Relaxed structures from a DFT study of the Cu adatom on fcc Cu(210)

They can include metastable forms and reference structures, such as a clean host or a free molecule. Learned potentials proposed many of the starting structures, and made any amorphous part.

The clean face (Cu12), relaxed in r2SCAN with the first 5 atoms held:
12
Lattice="3.5757 0 0 1.7878 3.9977 0 0 0 24" pbc="T T F"
Cu 1.788 1.599 6.5
Cu 0 0 7.3
Cu 3.576 2.399 8.099
Cu 1.788 0.799 8.899
Cu 1.788 3.198 9.698
Cu 3.576 1.605 10.503
Cu 1.788 0.014 11.297
Cu 1.788 2.425 12.097
Cu 3.576 0.832 12.886
Cu 3.576 3.197 13.736
Cu 1.788 1.616 14.491
Cu 3.576 0.034 15.158

A slab (Cu96), relaxed in r2SCAN with the first 40 atoms held:
96
Lattice="7.1513 -7.9954 0 7.1513 7.9954 0 0 0 24" pbc="T T F"
Cu 3.576 -2.399 6.5
Cu 7.151 -2.399 6.5
Cu 10.727 -2.399 6.5
Cu 1.788 1.599 6.5
Cu 5.363 1.599 6.5
Cu 8.939 1.599 6.5
Cu 12.515 1.599 6.5
Cu 7.151 5.597 6.5
Cu 5.363 -3.998 7.3
Cu 8.939 -3.998 7.3
Cu 0 0 7.3
Cu 3.576 0 7.3
Cu 7.151 0 7.3
Cu 10.727 0 7.3
Cu 5.363 3.998 7.3
Cu 8.939 3.998 7.3
Cu 7.151 -5.597 8.099
Cu 1.788 -1.599 8.099
Cu 5.363 -1.599 8.099
Cu 8.939 -1.599 8.099
Cu 12.515 -1.599 8.099
Cu 3.576 2.399 8.099
Cu 7.151 2.399 8.099
Cu 10.727 2.399 8.099
Cu 3.576 -3.198 8.899
Cu 7.151 -3.198 8.899
Cu 10.727 -3.198 8.899
Cu 1.788 0.8 8.899
Cu 5.363 0.8 8.899
Cu 8.939 0.8 8.899
Cu 12.515 0.8 8.899
Cu 7.151 4.797 8.899
Cu 5.363 -4.797 9.698
Cu 8.939 -4.797 9.698
Cu 3.576 -0.799 9.698
Cu 7.151 -0.799 9.698
Cu 10.727 -0.799 9.698
Cu 5.363 3.198 9.698
Cu 8.939 3.198 9.698
Cu 7.151 7.196 9.698
Cu 7.151 -6.394 10.504
Cu 5.363 -2.396 10.504
Cu 8.939 -2.396 10.504
Cu 3.576 1.602 10.504
Cu 7.151 1.602 10.504
Cu 10.727 1.602 10.504
Cu 5.363 5.599 10.504
Cu 8.939 5.599 10.504
Cu 3.576 -3.991 11.298
Cu 7.151 -3.991 11.298
Cu 10.727 -3.991 11.298
Cu 1.788 0.007 11.298
Cu 5.363 0.007 11.298
Cu 8.939 0.007 11.298
Cu 12.515 0.007 11.298
Cu 7.151 4.004 11.298
Cu 5.363 -5.581 12.097
Cu 8.939 -5.581 12.097
Cu 3.576 -1.583 12.097
Cu 7.151 -1.583 12.097
Cu 10.727 -1.583 12.097
Cu 5.363 2.415 12.097
Cu 8.939 2.415 12.097
Cu 7.151 6.412 12.097
Cu 7.151 -7.176 12.888
Cu 5.363 -3.179 12.888
Cu 8.939 -3.178 12.888
Cu 3.576 0.819 12.888
Cu 7.151 0.819 12.888
Cu 10.727 0.819 12.888
Cu 5.363 4.817 12.888
Cu 8.939 4.817 12.888
Cu 7.151 -4.812 13.738
Cu 1.788 -0.814 13.738
Cu 5.363 -0.814 13.738
Cu 8.939 -0.814 13.738
Cu 12.515 -0.814 13.738
Cu 3.576 3.183 13.738
Cu 7.151 3.183 13.738
Cu 10.727 3.183 13.738
Cu 3.576 -2.397 14.494
Cu 7.151 -2.397 14.494
Cu 10.727 -2.397 14.494
Cu 1.788 1.601 14.494
Cu 5.363 1.601 14.494
Cu 8.939 1.601 14.494
Cu 12.515 1.601 14.494
Cu 7.151 5.599 14.494
Cu 7.151 -7.975 15.162
Cu 5.363 -3.978 15.162
Cu 8.939 -3.977 15.162
Cu 3.576 0.02 15.162
Cu 7.151 0.02 15.162
Cu 10.727 0.02 15.162
Cu 5.363 4.018 15.162
Cu 8.939 4.018 15.162

A slab (Cu97), relaxed in r2SCAN with the first 40 atoms held:
97
Lattice="7.1513 -7.9954 0 7.1513 7.9954 0 0 0 24" pbc="T T F"
Cu 3.576 -2.399 6.5
Cu 7.151 -2.399 6.5
Cu 10.727 -2.399 6.5
Cu 1.788 1.599 6.5
Cu 5.363 1.599 6.5
Cu 8.939 1.599 6.5
Cu 12.515 1.599 6.5
Cu 7.151 5.597 6.5
Cu 5.363 -3.998 7.3
Cu 8.939 -3.998 7.3
Cu 0 0 7.3
Cu 3.576 0 7.3
Cu 7.151 0 7.3
Cu 10.727 0 7.3
Cu 5.363 3.998 7.3
Cu 8.939 3.998 7.3
Cu 7.151 -5.597 8.099
Cu 1.788 -1.599 8.099
Cu 5.363 -1.599 8.099
Cu 8.939 -1.599 8.099
Cu 12.515 -1.599 8.099
Cu 3.576 2.399 8.099
Cu 7.151 2.399 8.099
Cu 10.727 2.399 8.099
Cu 3.576 -3.198 8.899
Cu 7.151 -3.198 8.899
Cu 10.727 -3.198 8.899
Cu 1.788 0.8 8.899
Cu 5.363 0.8 8.899
Cu 8.939 0.8 8.899
Cu 12.515 0.8 8.899
Cu 7.151 4.797 8.899
Cu 5.363 -4.797 9.698
Cu 8.939 -4.797 9.698
Cu 3.576 -0.799 9.698
Cu 7.151 -0.799 9.698
Cu 10.727 -0.799 9.698
Cu 5.363 3.198 9.698
Cu 8.939 3.198 9.698
Cu 7.151 7.196 9.698
Cu 7.15 -6.394 10.504
Cu 5.361 -2.395 10.505
Cu 8.939 -2.395 10.5
Cu 3.576 1.601 10.5
Cu 7.152 1.601 10.505
Cu 10.727 1.602 10.504
Cu 5.363 5.601 10.5
Cu 8.941 5.6 10.505
Cu 3.576 -3.991 11.3
Cu 7.149 -3.991 11.295
Cu 10.727 -3.989 11.29
Cu 1.785 0.004 11.3
Cu 5.365 0.004 11.3
Cu 8.94 0.004 11.299
Cu 12.513 0.004 11.299
Cu 7.153 4.004 11.296
Cu 5.363 -5.583 12.097
Cu 8.931 -5.587 12.098
Cu 3.576 -1.583 12.104
Cu 7.151 -1.584 12.098
Cu 10.727 -1.59 12.104
Cu 5.371 2.408 12.098
Cu 8.94 2.412 12.097
Cu 7.151 6.411 12.097
Cu 7.151 -7.181 12.892
Cu 5.364 -3.179 12.891
Cu 8.929 -3.176 12.886
Cu 3.575 0.809 12.88
Cu 7.151 0.814 12.893
Cu 10.727 0.818 12.889
Cu 5.373 4.819 12.886
Cu 8.939 4.817 12.89
Cu 7.149 -4.808 13.732
Cu 1.79 -0.817 13.747
Cu 5.361 -0.816 13.747
Cu 8.944 -0.819 13.738
Cu 12.509 -0.819 13.737
Cu 3.575 3.215 13.659
Cu 7.154 3.187 13.732
Cu 10.727 3.183 13.74
Cu 3.576 -2.388 14.497
Cu 7.161 -2.405 14.496
Cu 10.727 -2.4 14.512
Cu 1.751 1.587 14.52
Cu 5.4 1.587 14.521
Cu 8.937 1.601 14.492
Cu 12.517 1.601 14.492
Cu 7.141 5.59 14.495
Cu 5.364 -3.975 15.163
Cu 8.945 -4.002 15.186
Cu 3.575 0.043 15.198
Cu 7.169 0 15.172
Cu 10.727 0.022 15.164
Cu 14.285 0 15.171
Cu 5.357 3.994 15.187
Cu 8.939 4.021 15.163
Cu 3.575 2.424 15.903

The clean face (Cu15), relaxed in r2SCAN with the first 8 atoms held:
15
Lattice="3.5757 0 0 1.7878 3.9977 0 0 0 26" pbc="T T F"
Cu 1.788 2.399 6.5
Cu 3.576 0.799 7.3
Cu 3.576 3.198 8.099
Cu 1.788 1.599 8.899
Cu 0 0 9.698
Cu 3.576 2.399 10.498
Cu 1.788 0.799 11.297
Cu 1.788 3.198 12.097
Cu 3.576 1.601 12.899
Cu 1.788 0.003 13.697
Cu 1.788 2.416 14.495
Cu 3.576 0.823 15.284
Cu 3.576 3.189 16.137
Cu 1.788 1.605 16.889
Cu 3.576 0.023 17.562

A slab (Cu180), relaxed in r2SCAN with the first 96 atoms held:
180
Lattice="10.727 -7.9954 0 10.727 7.9954 0 0 0 26" pbc="T T F"
Cu 8.939 -5.597 6.5
Cu 12.515 -5.597 6.5
Cu 3.576 -1.599 6.5
Cu 7.151 -1.599 6.5
Cu 10.727 -1.599 6.5
Cu 14.303 -1.599 6.5
Cu 17.878 -1.599 6.5
Cu 5.364 2.399 6.5
Cu 8.939 2.399 6.5
Cu 12.515 2.399 6.5
Cu 16.09 2.399 6.5
Cu 10.727 6.396 6.5
Cu 10.727 -7.196 7.3
Cu 5.364 -3.198 7.3
Cu 8.939 -3.198 7.3
Cu 12.515 -3.198 7.3
Cu 16.09 -3.198 7.3
Cu 3.576 0.8 7.3
Cu 7.151 0.8 7.3
Cu 10.727 0.8 7.3
Cu 14.303 0.8 7.3
Cu 17.878 0.8 7.3
Cu 8.939 4.797 7.3
Cu 12.515 4.797 7.3
Cu 7.151 -4.797 8.099
Cu 10.727 -4.797 8.099
Cu 14.303 -4.797 8.099
Cu 1.788 -0.799 8.099
Cu 5.364 -0.799 8.099
Cu 8.939 -0.799 8.099
Cu 12.515 -0.8 8.099
Cu 16.09 -0.8 8.099
Cu 19.666 -0.8 8.099
Cu 7.151 3.198 8.099
Cu 10.727 3.198 8.099
Cu 14.303 3.198 8.099
Cu 8.939 -6.396 8.899
Cu 12.515 -6.396 8.899
Cu 3.576 -2.399 8.899
Cu 7.151 -2.399 8.899
Cu 10.727 -2.399 8.899
Cu 14.303 -2.399 8.899
Cu 17.878 -2.399 8.899
Cu 5.364 1.599 8.899
Cu 8.939 1.599 8.899
Cu 12.515 1.599 8.899
Cu 16.09 1.599 8.899
Cu 10.727 5.597 8.899
Cu 5.364 -3.998 9.698
Cu 8.939 -3.998 9.698
Cu 12.515 -3.998 9.698
Cu 0 0 9.698
Cu 3.576 0 9.698
Cu 7.151 0 9.698
Cu 10.727 0 9.698
Cu 14.303 0 9.698
Cu 17.878 0 9.698
Cu 5.364 3.998 9.698
Cu 8.939 3.998 9.698
Cu 12.515 3.998 9.698
Cu 10.727 -5.597 10.498
Cu 5.364 -1.599 10.498
Cu 8.939 -1.599 10.498
Cu 12.515 -1.599 10.498
Cu 16.09 -1.599 10.498
Cu 3.576 2.399 10.498
Cu 7.151 2.399 10.498
Cu 10.727 2.399 10.498
Cu 14.303 2.399 10.498
Cu 17.878 2.399 10.498
Cu 8.939 6.396 10.498
Cu 12.515 6.396 10.498
Cu 7.151 -3.198 11.297
Cu 10.727 -3.198 11.297
Cu 14.303 -3.198 11.297
Cu 1.788 0.8 11.297
Cu 5.364 0.8 11.297
Cu 8.939 0.8 11.297
Cu 12.515 0.8 11.297
Cu 16.09 0.8 11.297
Cu 19.666 0.8 11.297
Cu 7.151 4.797 11.297
Cu 10.727 4.797 11.297
Cu 14.303 4.797 11.297
Cu 8.939 -4.797 12.097
Cu 12.515 -4.797 12.097
Cu 3.576 -0.799 12.097
Cu 7.151 -0.799 12.097
Cu 10.727 -0.799 12.097
Cu 14.303 -0.799 12.097
Cu 17.878 -0.799 12.097
Cu 5.364 3.198 12.097
Cu 8.939 3.198 12.097
Cu 12.515 3.198 12.097
Cu 16.09 3.198 12.097
Cu 10.727 7.196 12.097
Cu 10.727 -6.39 12.898
Cu 5.364 -2.392 12.898
Cu 8.939 -2.392 12.898
Cu 12.515 -2.392 12.898
Cu 16.09 -2.392 12.898
Cu 3.576 1.605 12.898
Cu 7.151 1.605 12.898
Cu 10.727 1.605 12.898
Cu 14.303 1.605 12.898
Cu 17.878 1.605 12.898
Cu 8.939 5.603 12.898
Cu 12.515 5.603 12.898
Cu 7.151 -3.987 13.697
Cu 10.727 -3.987 13.697
Cu 14.303 -3.987 13.697
Cu 1.788 0.011 13.697
Cu 5.364 0.011 13.697
Cu 8.939 0.011 13.697
Cu 12.515 0.011 13.697
Cu 16.09 0.011 13.697
Cu 19.666 0.011 13.697
Cu 7.151 4.008 13.697
Cu 10.727 4.008 13.697
Cu 14.303 4.008 13.697
Cu 8.939 -5.573 14.496
Cu 12.515 -5.573 14.496
Cu 3.576 -1.576 14.496
Cu 7.151 -1.576 14.496
Cu 10.727 -1.576 14.496
Cu 14.303 -1.576 14.496
Cu 17.878 -1.576 14.496
Cu 5.364 2.422 14.496
Cu 8.939 2.422 14.496
Cu 12.515 2.422 14.496
Cu 16.09 2.422 14.496
Cu 10.727 6.42 14.496
Cu 10.727 -7.167 15.287
Cu 5.363 -3.17 15.287
Cu 8.939 -3.17 15.287
Cu 12.515 -3.17 15.287
Cu 16.09 -3.17 15.287
Cu 3.576 0.828 15.287
Cu 7.151 0.828 15.287
Cu 10.727 0.828 15.287
Cu 14.303 0.828 15.287
Cu 17.878 0.828 15.287
Cu 8.939 4.826 15.287
Cu 12.515 4.826 15.287
Cu 7.151 -4.801 16.14
Cu 10.727 -4.801 16.14
Cu 14.303 -4.801 16.14
Cu 1.788 -0.803 16.14
Cu 5.364 -0.803 16.14
Cu 8.939 -0.803 16.14
Cu 12.515 -0.803 16.14
Cu 16.09 -0.803 16.14
Cu 19.666 -0.803 16.14
Cu 7.151 3.194 16.14
Cu 10.727 3.194 16.14
Cu 14.303 3.194 16.14
Cu 8.939 -6.383 16.89
Cu 12.515 -6.383 16.89
Cu 3.576 -2.386 16.89
Cu 7.151 -2.386 16.89
Cu 10.727 -2.386 16.89
Cu 14.303 -2.386 16.89
Cu 17.878 -2.386 16.89
Cu 5.364 1.612 16.89
Cu 8.939 1.612 16.89
Cu 12.515 1.612 16.89
Cu 16.09 1.612 16.89
Cu 10.727 5.61 16.89
Cu 10.727 -7.965 17.564
Cu 5.364 -3.967 17.564
Cu 8.939 -3.967 17.564
Cu 12.515 -3.967 17.564
Cu 16.09 -3.967 17.564
Cu 3.576 0.031 17.564
Cu 7.151 0.031 17.564
Cu 10.727 0.031 17.564
Cu 14.303 0.031 17.564
Cu 17.878 0.031 17.564
Cu 8.939 4.029 17.564
Cu 12.515 4.029 17.564

A slab (Cu181), relaxed in r2SCAN with the first 96 atoms held:
181
Lattice="10.727 -7.9954 0 10.727 7.9954 0 0 0 26" pbc="T T F"
Cu 8.939 -5.597 6.5
Cu 12.515 -5.597 6.5
Cu 3.576 -1.599 6.5
Cu 7.151 -1.599 6.5
Cu 10.727 -1.599 6.5
Cu 14.303 -1.599 6.5
Cu 17.878 -1.599 6.5
Cu 5.364 2.399 6.5
Cu 8.939 2.399 6.5
Cu 12.515 2.399 6.5
Cu 16.09 2.399 6.5
Cu 10.727 6.396 6.5
Cu 10.727 -7.196 7.3
Cu 5.364 -3.198 7.3
Cu 8.939 -3.198 7.3
Cu 12.515 -3.198 7.3
Cu 16.09 -3.198 7.3
Cu 3.576 0.8 7.3
Cu 7.151 0.8 7.3
Cu 10.727 0.8 7.3
Cu 14.303 0.8 7.3
Cu 17.878 0.8 7.3
Cu 8.939 4.797 7.3
Cu 12.515 4.797 7.3
Cu 7.151 -4.797 8.099
Cu 10.727 -4.797 8.099
Cu 14.303 -4.797 8.099
Cu 1.788 -0.799 8.099
Cu 5.364 -0.799 8.099
Cu 8.939 -0.799 8.099
Cu 12.515 -0.8 8.099
Cu 16.09 -0.8 8.099
Cu 19.666 -0.8 8.099
Cu 7.151 3.198 8.099
Cu 10.727 3.198 8.099
Cu 14.303 3.198 8.099
Cu 8.939 -6.396 8.899
Cu 12.515 -6.396 8.899
Cu 3.576 -2.399 8.899
Cu 7.151 -2.399 8.899
Cu 10.727 -2.399 8.899
Cu 14.303 -2.399 8.899
Cu 17.878 -2.399 8.899
Cu 5.364 1.599 8.899
Cu 8.939 1.599 8.899
Cu 12.515 1.599 8.899
Cu 16.09 1.599 8.899
Cu 10.727 5.597 8.899
Cu 5.364 -3.998 9.698
Cu 8.939 -3.998 9.698
Cu 12.515 -3.998 9.698
Cu 0 0 9.698
Cu 3.576 0 9.698
Cu 7.151 0 9.698
Cu 10.727 0 9.698
Cu 14.303 0 9.698
Cu 17.878 0 9.698
Cu 5.364 3.998 9.698
Cu 8.939 3.998 9.698
Cu 12.515 3.998 9.698
Cu 10.727 -5.597 10.498
Cu 5.364 -1.599 10.498
Cu 8.939 -1.599 10.498
Cu 12.515 -1.599 10.498
Cu 16.09 -1.599 10.498
Cu 3.576 2.399 10.498
Cu 7.151 2.399 10.498
Cu 10.727 2.399 10.498
Cu 14.303 2.399 10.498
Cu 17.878 2.399 10.498
Cu 8.939 6.396 10.498
Cu 12.515 6.396 10.498
Cu 7.151 -3.198 11.297
Cu 10.727 -3.198 11.297
Cu 14.303 -3.198 11.297
Cu 1.788 0.8 11.297
Cu 5.364 0.8 11.297
Cu 8.939 0.8 11.297
Cu 12.515 0.8 11.297
Cu 16.09 0.8 11.297
Cu 19.666 0.8 11.297
Cu 7.151 4.797 11.297
Cu 10.727 4.797 11.297
Cu 14.303 4.797 11.297
Cu 8.939 -4.797 12.097
Cu 12.515 -4.797 12.097
Cu 3.576 -0.799 12.097
Cu 7.151 -0.799 12.097
Cu 10.727 -0.799 12.097
Cu 14.303 -0.799 12.097
Cu 17.878 -0.799 12.097
Cu 5.364 3.198 12.097
Cu 8.939 3.198 12.097
Cu 12.515 3.198 12.097
Cu 16.09 3.198 12.097
Cu 10.727 7.196 12.097
Cu 10.727 -6.391 12.898
Cu 5.362 -2.392 12.899
Cu 8.938 -2.393 12.898
Cu 12.514 -2.391 12.894
Cu 16.09 -2.391 12.894
Cu 3.576 1.605 12.894
Cu 7.15 1.604 12.898
Cu 10.727 1.605 12.898
Cu 14.302 1.607 12.898
Cu 17.878 1.605 12.898
Cu 8.939 5.603 12.898
Cu 12.515 5.603 12.899
Cu 7.151 -3.988 13.698
Cu 10.726 -3.986 13.693
Cu 14.302 -3.984 13.69
Cu 1.785 0.009 13.698
Cu 5.365 0.008 13.699
Cu 8.938 0.01 13.697
Cu 12.516 0.009 13.698
Cu 16.088 0.01 13.698
Cu 19.666 0.011 13.697
Cu 7.151 4.009 13.693
Cu 10.727 4.008 13.698
Cu 14.302 4.009 13.698
Cu 8.94 -5.575 14.496
Cu 12.51 -5.579 14.497
Cu 3.575 -1.575 14.502
Cu 7.152 -1.577 14.496
Cu 10.727 -1.574 14.496
Cu 14.303 -1.58 14.503
Cu 17.877 -1.574 14.496
Cu 5.367 2.417 14.497
Cu 8.938 2.42 14.495
Cu 12.515 2.422 14.497
Cu 16.09 2.422 14.496
Cu 10.726 6.418 14.496
Cu 10.729 -7.171 15.291
Cu 5.363 -3.17 15.288
Cu 8.941 -3.17 15.288
Cu 12.505 -3.164 15.285
Cu 16.1 -3.164 15.285
Cu 3.575 0.817 15.281
Cu 7.148 0.825 15.291
Cu 10.727 0.828 15.287
Cu 14.303 0.828 15.287
Cu 17.876 0.829 15.286
Cu 8.937 4.825 15.286
Cu 12.514 4.825 15.288
Cu 7.153 -4.801 16.141
Cu 10.727 -4.796 16.134
Cu 14.302 -4.766 16.065
Cu 1.792 -0.804 16.148
Cu 5.358 -0.803 16.147
Cu 8.942 -0.806 16.138
Cu 12.516 -0.802 16.143
Cu 16.088 -0.803 16.144
Cu 19.662 -0.806 16.137
Cu 7.15 3.199 16.133
Cu 10.725 3.194 16.141
Cu 14.302 3.196 16.14
Cu 8.941 -6.384 16.889
Cu 12.482 -6.394 16.92
Cu 3.575 -2.375 16.893
Cu 7.152 -2.389 16.889
Cu 10.737 -2.389 16.894
Cu 14.302 -2.382 16.908
Cu 17.868 -2.389 16.894
Cu 5.395 1.601 16.919
Cu 8.936 1.611 16.889
Cu 12.514 1.614 16.89
Cu 16.091 1.614 16.891
Cu 10.725 5.606 16.889
Cu 10.71 -7.983 17.572
Cu 5.361 -3.964 17.564
Cu 8.944 -3.966 17.564
Cu 12.524 -3.987 17.59
Cu 16.081 -3.986 17.591
Cu 7.166 0.013 17.572
Cu 10.725 0.03 17.565
Cu 14.302 0.037 17.567
Cu 17.88 0.031 17.565
Cu 3.575 0.055 17.606
Cu 8.934 4.029 17.563
Cu 12.516 4.032 17.564
Cu 3.575 2.434 18.312
